Relaxed structures: R-3m Pt3Te4(0001) on Pm-3m Ni3Ge(100)

7 cells of Pt3Te4(0001) on 8 of Ni3Ge(100), with [10-10] along [010]; the film is strained by +1.8% and +0.7% in the plane and −1.5% along its normal. The learned potential PET-MAD placed the film on the substrate, for up to three pairs of terminations. DFT then relaxed up to 6 Å on each side of the interface, with the rest of the substrate held and the rest of the film rigid, and the same atoms of each slab alone.

The interface (32 Ge, 96 Ni, 21 Pt and 28 Te atoms), relaxed in r2SCAN+rVV10:
177
Lattice="-7.0462 0 0 -3.5231 -14.0924 0 0 0 38.4" pbc="T T F"
Ni -8.808 -12.331 7.44
Ni -5.285 -12.331 7.44
Ge -7.046 -10.569 7.45
Ge -3.523 -10.569 7.45
Ni -8.808 -8.808 7.44
Ni -5.285 -8.808 7.44
Ge -7.046 -7.045 7.45
Ge -3.523 -7.045 7.45
Ni -5.285 -5.285 7.44
Ni -1.762 -5.285 7.44
Ge -7.046 -3.522 7.45
Ge -3.523 -3.522 7.45
Ni -5.285 -1.762 7.44
Ni -1.762 -1.762 7.44
Ge -3.523 0.001 7.45
Ge 0 0.001 7.45
Ni -8.808 -14.091 9.158
Ni -5.285 -14.091 9.158
Ni -7.048 -12.33 9.157
Ni -3.524 -12.33 9.157
Ni -8.808 -10.568 9.158
Ni -5.285 -10.568 9.158
Ni -7.048 -8.807 9.157
Ni -3.524 -8.807 9.157
Ni -5.285 -7.045 9.158
Ni -1.762 -7.045 9.158
Ni -7.048 -5.284 9.157
Ni -3.524 -5.284 9.157
Ni -5.285 -3.522 9.158
Ni -1.762 -3.522 9.158
Ni -7.048 -1.761 9.157
Ni -3.524 -1.761 9.157
Ni -8.81 -12.331 10.916
Ni -5.287 -12.331 10.916
Ge -7.046 -10.569 10.936
Ge -3.523 -10.569 10.936
Ni -8.81 -8.807 10.916
Ni -5.287 -8.807 10.916
Ge -7.046 -7.046 10.936
Ge -3.523 -7.046 10.936
Ni -5.287 -5.284 10.916
Ni -1.764 -5.284 10.916
Ge -7.046 -3.523 10.936
Ge -3.523 -3.523 10.936
Ni -5.287 -1.761 10.916
Ni -1.764 -1.761 10.916
Ge -3.523 0 10.936
Ge 0 0 10.936
Ni -7.046 -12.331 12.672
Ni -3.523 -12.331 12.672
Ni -8.808 -10.569 12.672
Ni -5.285 -10.569 12.672
Ni -7.046 -8.808 12.672
Ni -3.523 -8.808 12.672
Ni -5.285 -7.046 12.672
Ni -1.762 -7.046 12.672
Ni -7.046 -5.285 12.672
Ni -3.523 -5.285 12.672
Ni -5.285 -3.523 12.672
Ni -1.762 -3.523 12.672
Ni -7.046 -1.762 12.672
Ni -3.523 -1.762 12.672
Ni -5.285 0 12.672
Ni -1.762 0 12.672
Ni -8.808 -12.331 14.433
Ni -5.285 -12.331 14.433
Ge -7.046 -10.569 14.433
Ge -3.523 -10.569 14.433
Ni -8.808 -8.808 14.433
Ni -5.285 -8.808 14.433
Ge -7.046 -7.046 14.433
Ge -3.523 -7.046 14.433
Ni -5.285 -5.285 14.433
Ni -1.762 -5.285 14.433
Ge -7.046 -3.523 14.433
Ge -3.523 -3.523 14.433
Ni -5.285 -1.762 14.433
Ni -1.762 -1.762 14.433
Ge -3.523 0 14.433
Ge 0 0 14.433
Ni -5.283 -14.088 16.192
Ni -7.045 -12.337 16.186
Ni -3.52 -12.327 16.192
Ni -8.807 -10.578 16.192
Ni -5.283 -10.557 16.189
Ni -7.035 -8.806 16.204
Ni -3.525 -8.801 16.176
Ni -8.805 -7.043 16.187
Ni -5.277 -7.038 16.207
Ni -7.032 -5.284 16.21
Ni -3.528 -5.284 16.191
Ni -5.276 -3.53 16.212
Ni -1.76 -3.526 16.184
Ni -7.034 -1.766 16.206
Ni -3.527 -1.767 16.178
Ni -5.284 -0.012 16.192
Ge -10.549 -14.089 17.935
Ni -8.806 -12.361 17.935
Ni -5.3 -12.308 17.921
Ge -7.036 -10.574 17.934
Ni -8.845 -8.808 17.885
Ge -7.01 -7.046 17.948
Ni -1.79 -5.285 17.896
Ni -1.799 -1.766 17.884
Ge -7.085 -14.09 17.971
Ge -3.555 -10.574 17.958
Ni -5.241 -8.784 17.965
Ge -3.558 -7.044 18.011
Ni -5.246 -5.285 18.002
Ge -7.011 -3.523 17.953
Ge -3.556 -3.526 18.014
Ni -5.24 -1.778 17.976
Ni -8.826 -10.526 19.505
Ni -8.785 -7.039 19.52
Ni -1.736 -3.53 19.528
Ni -1.776 -0.039 19.494
Ni -5.294 -10.628 19.623
Ni -7.092 -8.83 19.636
Ni -7.095 -1.737 19.633
Ni -8.818 -14.03 19.672
Ni -7.095 -5.288 19.651
Ni -3.549 -12.36 19.76
Ni -7.057 -12.3 19.799
Ni -3.477 -8.813 19.813
Ni -5.313 -7.101 19.777
Ni -3.465 -5.288 19.797
Ni -5.312 -3.487 19.783
Ni -3.47 -1.763 19.807
Te -5.346 -9.155 21.539
Te -5.346 -5.312 21.533
Te -5.346 -1.507 21.534
Te -5.358 -13.322 21.709
Te -8.871 -11.49 21.665
Te -1.852 -7.336 21.85
Te -1.852 -3.335 21.867
Pt -6.539 -11.309 22.849
Pt -10.064 -13.465 22.861
Pt -3.036 -9.402 22.881
Pt -3.048 -1.283 22.912
Pt -6.557 -7.304 22.968
Pt -3.069 -5.338 22.989
Pt -6.559 -3.362 22.985
Pt -7.724 -13.351 24.306
Pt -4.199 -11.419 24.295
Pt -7.734 -9.358 24.332
Pt -4.2 -7.389 24.368
Pt -7.744 -5.341 24.415
Pt -4.205 -3.303 24.384
Pt -0.69 -1.32 24.351
Te -5.396 -13.413 25.538
Te -8.918 -11.348 25.523
Te -5.384 -9.431 25.485
Te -5.369 -5.351 25.508
Te -5.382 -1.251 25.494
Te -1.871 -7.363 25.619
Te -1.872 -3.32 25.63
Te -10.16 -13.392 28.196
Te -6.637 -11.379 28.196
Te -3.114 -9.365 28.196
Te -6.637 -7.352 28.196
Te -3.114 -5.339 28.196
Te -6.637 -3.326 28.196
Te -3.114 -1.313 28.196
Pt -7.82 -13.394 29.557
Pt -4.297 -11.381 29.557
Pt -7.82 -9.368 29.557
Pt -4.297 -7.355 29.557
Pt -7.82 -5.341 29.557
Pt -4.297 -3.328 29.557
Pt -0.774 -1.315 29.557
Te -5.478 -13.393 30.932
Te -9.001 -11.38 30.932
Te -5.477 -9.367 30.932
Te -1.954 -7.354 30.932
Te -5.477 -5.341 30.932
Te -1.954 -3.328 30.932
Te -5.478 -1.314 30.932

The strained slab of R-3m Pt3Te4(0001) alone (21 Pt and 28 Te atoms), relaxed in r2SCAN+rVV10:
49
Lattice="-7.0462 0 0 -3.5231 -14.0924 0 0 0 22.4" pbc="T T F"
Te -5.361 -13.398 6.604
Te -8.884 -11.384 6.604
Te -5.361 -9.371 6.604
Te -8.884 -7.358 6.604
Te -5.361 -5.345 6.604
Te -1.837 -3.332 6.604
Te -5.361 -1.318 6.604
Pt -10.066 -13.391 7.793
Pt -6.543 -11.378 7.793
Pt -3.02 -9.365 7.793
Pt -6.543 -7.352 7.793
Pt -3.02 -5.338 7.793
Pt -6.543 -3.325 7.793
Pt -3.02 -1.312 7.793
Pt -7.697 -13.398 9.239
Pt -4.174 -11.385 9.239
Pt -7.697 -9.372 9.239
Pt -4.174 -7.358 9.239
Pt -7.697 -5.345 9.239
Pt -4.174 -3.332 9.239
Pt -0.651 -1.319 9.239
Te -5.353 -13.392 10.436
Te -8.876 -11.379 10.436
Te -5.353 -9.366 10.436
Te -8.876 -7.352 10.436
Te -5.353 -5.339 10.436
Te -1.83 -3.326 10.437
Te -5.353 -1.313 10.436
Te -10.088 -13.389 13.083
Te -6.564 -11.376 13.083
Te -3.041 -9.363 13.083
Te -6.564 -7.349 13.083
Te -3.041 -5.336 13.083
Te -6.564 -3.323 13.083
Te -3.041 -1.31 13.083
Pt -7.747 -13.391 14.445
Pt -4.224 -11.378 14.445
Pt -7.747 -9.365 14.445
Pt -4.224 -7.352 14.445
Pt -7.747 -5.338 14.445
Pt -4.224 -3.325 14.445
Pt -0.701 -1.312 14.445
Te -5.405 -13.39 15.82
Te -8.928 -11.377 15.82
Te -5.405 -9.364 15.82
Te -1.882 -7.351 15.82
Te -5.405 -5.338 15.82
Te -1.882 -3.324 15.82
Te -5.405 -1.311 15.82

The interface (32 Ge, 96 Ni, 21 Pt and 28 Te atoms), relaxed in r2SCAN+rVV10:
177
Lattice="-7.0462 0 0 -3.5231 -14.0924 0 0 0 38.4" pbc="T T F"
Ni -8.808 -12.331 7.48
Ni -5.285 -12.331 7.48
Ge -7.046 -10.569 7.49
Ge -3.523 -10.569 7.49
Ni -8.808 -8.808 7.48
Ni -5.285 -8.808 7.48
Ge -7.046 -7.045 7.49
Ge -3.523 -7.045 7.49
Ni -5.285 -5.285 7.48
Ni -1.762 -5.285 7.48
Ge -7.046 -3.522 7.49
Ge -3.523 -3.522 7.49
Ni -5.285 -1.762 7.48
Ni -1.762 -1.762 7.48
Ge -3.523 0.001 7.49
Ge 0 0.001 7.49
Ni -8.808 -14.091 9.198
Ni -5.285 -14.091 9.198
Ni -7.048 -12.33 9.197
Ni -3.524 -12.33 9.197
Ni -8.808 -10.568 9.198
Ni -5.285 -10.568 9.198
Ni -7.048 -8.807 9.197
Ni -3.524 -8.807 9.197
Ni -5.285 -7.045 9.198
Ni -1.762 -7.045 9.198
Ni -7.048 -5.284 9.197
Ni -3.524 -5.284 9.197
Ni -5.285 -3.522 9.198
Ni -1.762 -3.522 9.198
Ni -7.048 -1.761 9.197
Ni -3.524 -1.761 9.197
Ni -8.81 -12.331 10.956
Ni -5.287 -12.331 10.956
Ge -7.046 -10.569 10.976
Ge -3.523 -10.569 10.976
Ni -8.81 -8.807 10.956
Ni -5.287 -8.807 10.956
Ge -7.046 -7.046 10.976
Ge -3.523 -7.046 10.976
Ni -5.287 -5.284 10.956
Ni -1.764 -5.284 10.956
Ge -7.046 -3.523 10.976
Ge -3.523 -3.523 10.976
Ni -5.287 -1.761 10.956
Ni -1.764 -1.761 10.956
Ge -3.523 0 10.976
Ge 0 0 10.976
Ni -7.046 -12.331 12.712
Ni -3.523 -12.331 12.712
Ni -8.808 -10.569 12.712
Ni -5.285 -10.569 12.712
Ni -7.046 -8.808 12.712
Ni -3.523 -8.808 12.712
Ni -5.285 -7.046 12.712
Ni -1.762 -7.046 12.712
Ni -7.046 -5.285 12.712
Ni -3.523 -5.285 12.712
Ni -5.285 -3.523 12.712
Ni -1.762 -3.523 12.712
Ni -7.046 -1.762 12.712
Ni -3.523 -1.762 12.712
Ni -5.285 0 12.712
Ni -1.762 0 12.712
Ni -8.808 -12.331 14.474
Ni -5.285 -12.331 14.474
Ge -7.046 -10.569 14.474
Ge -3.523 -10.569 14.474
Ni -8.808 -8.808 14.474
Ni -5.285 -8.808 14.474
Ge -7.046 -7.046 14.474
Ge -3.523 -7.046 14.474
Ni -5.285 -5.285 14.474
Ni -1.762 -5.285 14.474
Ge -7.046 -3.523 14.474
Ge -3.523 -3.523 14.474
Ni -5.285 -1.762 14.474
Ni -1.762 -1.762 14.474
Ge -3.523 0 14.474
Ge 0 0 14.474
Ni -8.803 -14.088 16.235
Ni -7.041 -12.328 16.229
Ni -3.517 -12.334 16.229
Ni -8.804 -10.559 16.232
Ni -5.281 -10.574 16.235
Ni -7.049 -8.805 16.217
Ni -3.513 -8.805 16.247
Ni -8.801 -7.041 16.249
Ni -5.282 -7.044 16.225
Ni -7.054 -5.285 16.226
Ni -3.51 -5.284 16.249
Ni -5.282 -3.526 16.226
Ni -1.754 -3.528 16.249
Ni -7.048 -1.765 16.218
Ni -3.513 -1.764 16.248
Ni -1.758 -0.011 16.232
Ni -5.312 -8.803 17.935
Ni -5.305 -5.286 17.939
Ni -5.311 -1.766 17.937
Ge -7.025 -14.083 17.984
Ni -5.282 -12.356 17.964
Ni -8.802 -12.305 17.967
Ge -7.063 -10.563 18.005
Ge -3.502 -10.579 17.983
Ni -8.768 -8.786 18.006
Ge -7.062 -7.041 18.038
Ge -3.49 -7.044 18.002
Ni -1.729 -5.285 18.032
Ge -7.062 -3.529 18.038
Ge -3.489 -3.525 18.002
Ni -1.723 -1.783 18.006
Ge -0.016 -0.006 18.002
Ni -5.28 -10.533 19.567
Ni -5.256 -7.037 19.597
Ni -5.256 -3.536 19.596
Ni -5.282 -0.037 19.568
Ni -5.277 -14.031 19.682
Ni -8.803 -10.628 19.685
Ni -3.556 -8.83 19.687
Ni -3.559 -5.286 19.701
Ni -3.557 -1.74 19.689
Ni -7.046 -12.335 19.809
Ni -3.522 -12.329 19.805
Ni -6.989 -8.802 19.825
Ni -8.812 -7.088 19.81
Ni -6.989 -5.287 19.809
Ni -1.766 -3.481 19.809
Ni -6.987 -1.77 19.825
Te -8.849 -9.103 21.587
Te -1.813 -5.28 21.586
Te -1.801 -1.456 21.583
Te -8.853 -13.239 21.762
Te -5.328 -11.402 21.765
Te -5.336 -7.28 21.928
Te -5.335 -3.272 21.927
Pt -6.516 -13.35 23.134
Pt -2.992 -11.291 23.136
Pt -6.509 -9.304 23.171
Pt -3.001 -7.263 23.207
Pt -6.516 -5.277 23.24
Pt -3 -3.289 23.208
Pt -6.508 -1.249 23.168
Te -4.203 -13.388 24.496
Te -7.726 -11.26 24.498
Te -4.159 -9.351 24.533
Te -7.723 -7.28 24.547
Te -7.722 -3.276 24.546
Te -4.157 -1.202 24.528
Te -4.139 -5.278 24.605
Te -8.944 -13.323 27.071
Te -5.421 -11.31 27.071
Te -8.944 -9.297 27.071
Te -5.421 -7.284 27.071
Te -1.898 -5.271 27.071
Te -5.421 -3.257 27.071
Te -1.898 -1.244 27.071
Pt -6.606 -13.323 28.27
Pt -3.083 -11.31 28.27
Pt -6.606 -9.297 28.27
Pt -3.083 -7.284 28.27
Pt -6.606 -5.27 28.27
Pt -3.083 -3.257 28.27
Pt -6.606 -1.244 28.27
Pt -4.267 -13.322 29.724
Pt -7.791 -11.309 29.724
Pt -4.267 -9.296 29.724
Pt -7.791 -7.282 29.724
Pt -4.267 -5.269 29.724
Pt -7.791 -3.256 29.724
Pt -4.268 -1.243 29.724
Te -8.977 -13.322 30.889
Te -5.453 -11.309 30.889
Te -8.977 -9.296 30.889
Te -5.454 -7.283 30.889
Te -1.93 -5.27 30.889
Te -5.454 -3.256 30.889
Te -1.93 -1.243 30.889

The strained slab of R-3m Pt3Te4(0001) alone (21 Pt and 28 Te atoms), relaxed in r2SCAN+rVV10:
49
Lattice="-7.0462 0 0 -3.5231 -14.0924 0 0 0 22.4" pbc="T T F"
Te -8.799 -13.33 6.636
Te -5.276 -11.317 6.636
Te -8.799 -9.304 6.636
Te -5.276 -7.291 6.636
Te -1.752 -5.278 6.636
Te -5.276 -3.264 6.636
Te -1.752 -1.251 6.636
Pt -6.461 -13.329 8.004
Pt -2.938 -11.316 8.004
Pt -6.461 -9.303 8.004
Pt -2.938 -7.29 8.004
Pt -6.461 -5.277 8.004
Pt -2.938 -3.263 8.004
Pt -6.461 -1.25 8.004
Te -4.116 -13.329 9.356
Te -7.639 -11.316 9.356
Te -4.116 -9.303 9.356
Te -7.639 -7.289 9.356
Te -4.116 -5.276 9.356
Te -7.639 -3.263 9.356
Te -4.116 -1.25 9.356
Te -8.83 -13.325 11.998
Te -5.307 -11.312 11.998
Te -8.83 -9.299 11.998
Te -5.307 -7.286 11.998
Te -1.784 -5.272 11.998
Te -5.307 -3.259 11.998
Te -1.784 -1.246 11.998
Pt -6.492 -13.325 13.197
Pt -2.969 -11.312 13.197
Pt -6.492 -9.299 13.197
Pt -2.969 -7.285 13.197
Pt -6.492 -5.272 13.197
Pt -2.969 -3.259 13.197
Pt -6.492 -1.246 13.197
Pt -4.153 -13.324 14.65
Pt -7.676 -11.311 14.65
Pt -4.153 -9.297 14.65
Pt -7.676 -7.284 14.65
Pt -4.153 -5.271 14.65
Pt -7.676 -3.258 14.65
Pt -4.153 -1.245 14.65
Te -8.862 -13.324 15.816
Te -5.339 -11.311 15.816
Te -8.862 -9.298 15.816
Te -5.339 -7.285 15.816
Te -1.816 -5.271 15.816
Te -5.339 -3.258 15.816
Te -1.816 -1.245 15.816

The interface (32 Ge, 96 Ni, 21 Pt and 28 Te atoms), relaxed in r2SCAN+rVV10:
177
Lattice="-7.0462 0 0 -3.5231 -14.0924 0 0 0 38.4" pbc="T T F"
Ni -7.046 -12.331 7.201
Ni -3.523 -12.331 7.201
Ni -8.809 -10.569 7.201
Ni -5.286 -10.569 7.201
Ni -7.046 -8.808 7.201
Ni -3.523 -8.808 7.201
Ni -5.286 -7.046 7.201
Ni -1.763 -7.046 7.201
Ni -7.046 -5.285 7.201
Ni -3.523 -5.285 7.201
Ni -5.286 -3.522 7.201
Ni -1.763 -3.522 7.201
Ni -7.046 -1.762 7.201
Ni -3.523 -1.762 7.201
Ni -5.286 0.001 7.201
Ni -1.763 0.001 7.201
Ni -8.807 -12.33 8.868
Ni -5.284 -12.33 8.868
Ge -7.048 -10.57 8.859
Ge -3.525 -10.57 8.859
Ni -8.807 -8.807 8.868
Ni -5.284 -8.807 8.868
Ge -7.048 -7.047 8.859
Ge -3.525 -7.047 8.859
Ni -5.284 -5.284 8.868
Ni -1.761 -5.284 8.868
Ge -7.048 -3.523 8.859
Ge -3.525 -3.523 8.859
Ni -5.284 -1.76 8.868
Ni -1.761 -1.76 8.868
Ge -3.525 0 8.859
Ge -0.002 0 8.859
Ni -7.047 -12.331 10.62
Ni -3.524 -12.331 10.62
Ni -8.81 -10.569 10.621
Ni -5.287 -10.569 10.621
Ni -7.047 -8.808 10.62
Ni -3.524 -8.808 10.62
Ni -5.287 -7.046 10.621
Ni -1.764 -7.046 10.621
Ni -7.047 -5.285 10.62
Ni -3.524 -5.285 10.62
Ni -5.287 -3.523 10.621
Ni -1.764 -3.523 10.621
Ni -7.047 -1.762 10.62
Ni -3.524 -1.762 10.62
Ni -5.287 0 10.621
Ni -1.764 0 10.621
Ni -8.808 -12.331 12.373
Ni -5.285 -12.331 12.373
Ge -7.046 -10.569 12.373
Ge -3.523 -10.569 12.373
Ni -8.808 -8.808 12.373
Ni -5.285 -8.808 12.373
Ge -7.046 -7.046 12.373
Ge -3.523 -7.046 12.373
Ni -5.285 -5.285 12.373
Ni -1.762 -5.285 12.373
Ge -7.046 -3.523 12.373
Ge -3.523 -3.523 12.373
Ni -5.285 -1.762 12.373
Ni -1.762 -1.762 12.373
Ge -3.523 0 12.373
Ge 0 0 12.373
Ni -7.046 -12.331 14.134
Ni -3.523 -12.331 14.134
Ni -8.808 -10.569 14.134
Ni -5.285 -10.569 14.134
Ni -7.046 -8.808 14.134
Ni -3.523 -8.808 14.134
Ni -5.285 -7.046 14.134
Ni -1.762 -7.046 14.134
Ni -7.046 -5.285 14.134
Ni -3.523 -5.285 14.134
Ni -5.285 -3.523 14.134
Ni -1.762 -3.523 14.134
Ni -7.046 -1.762 14.134
Ni -3.523 -1.762 14.134
Ni -5.285 0 14.134
Ni -1.762 0 14.134
Ge -3.523 -14.088 15.864
Ni -8.804 -12.339 15.917
Ni -5.281 -12.323 15.917
Ge -7.046 -10.574 15.864
Ge -3.523 -10.57 15.862
Ni -8.8 -8.818 15.911
Ni -5.286 -8.808 15.907
Ge -7.047 -7.049 15.86
Ge -3.524 -7.048 15.854
Ni -5.29 -5.284 15.898
Ni -1.754 -5.284 15.905
Ge -7.048 -3.52 15.86
Ge -3.523 -3.521 15.854
Ni -5.286 -1.761 15.907
Ni -1.753 -1.752 15.911
Ge -3.522 0.001 15.862
Ni -8.806 -7.053 17.643
Ni -5.286 -7.037 17.635
Ni -3.512 -5.285 17.636
Ni -5.286 -3.532 17.633
Ni -1.76 -3.515 17.645
Ni -3.512 -1.761 17.65
Ni -5.281 -14.073 17.665
Ni -7.036 -12.335 17.672
Ni -3.514 -12.326 17.67
Ni -8.804 -10.589 17.665
Ni -5.283 -10.547 17.665
Ni -7.042 -8.814 17.669
Ni -3.513 -8.808 17.65
Ni -7.054 -5.285 17.663
Ni -7.042 -1.755 17.67
Ni -5.282 -0.022 17.666
Ge -3.537 -14.081 19.326
Ge -7.062 -10.581 19.328
Ge -3.517 -10.552 19.322
Ge -7.082 -7.053 19.309
Ge -3.502 -7.039 19.298
Ge -7.08 -3.518 19.309
Ge -3.502 -3.53 19.297
Ge -3.518 -0.017 19.323
Ni -5.282 -5.286 19.424
Ni -8.788 -12.408 19.504
Ni -5.263 -12.251 19.506
Ni -8.808 -8.843 19.496
Ni -5.263 -8.729 19.475
Ni -1.78 -5.283 19.489
Ni -5.261 -1.842 19.473
Ni -1.76 -1.722 19.498
Te -8.836 -13.196 21.95
Te -5.285 -7.436 21.859
Te -5.287 -3.147 21.856
Te -5.314 -11.481 21.955
Te -8.846 -9.246 21.967
Te -1.809 -5.292 21.967
Te -1.8 -1.339 21.971
Pt -6.481 -5.291 23.035
Pt -6.511 -9.373 23.136
Pt -6.513 -1.212 23.137
Pt -6.53 -13.398 23.185
Pt -3.007 -11.28 23.184
Pt -3.002 -7.29 23.174
Pt -3.004 -3.296 23.174
Pt -7.642 -7.295 24.533
Pt -7.645 -3.282 24.533
Pt -4.158 -13.321 24.606
Pt -7.679 -11.349 24.603
Pt -4.172 -9.29 24.613
Pt -4.172 -5.288 24.585
Pt -4.171 -1.287 24.611
Te -1.799 -5.289 25.736
Te -8.871 -13.358 25.79
Te -5.348 -11.313 25.794
Te -8.849 -9.294 25.754
Te -5.357 -7.281 25.78
Te -5.359 -3.297 25.777
Te -1.804 -1.283 25.758
Te -6.593 -13.336 28.421
Te -3.07 -11.323 28.421
Te -6.593 -9.31 28.421
Te -3.07 -7.297 28.421
Te -6.593 -5.284 28.421
Te -3.07 -3.27 28.421
Te -6.593 -1.257 28.421
Pt -4.253 -13.339 29.783
Pt -7.776 -11.326 29.783
Pt -4.253 -9.312 29.783
Pt -7.776 -7.299 29.783
Pt -4.253 -5.286 29.783
Pt -7.776 -3.273 29.783
Pt -4.253 -1.26 29.783
Te -8.956 -13.338 31.157
Te -5.433 -11.325 31.157
Te -8.956 -9.312 31.157
Te -5.433 -7.299 31.157
Te -1.91 -5.285 31.157
Te -5.433 -3.272 31.157
Te -1.91 -1.259 31.157
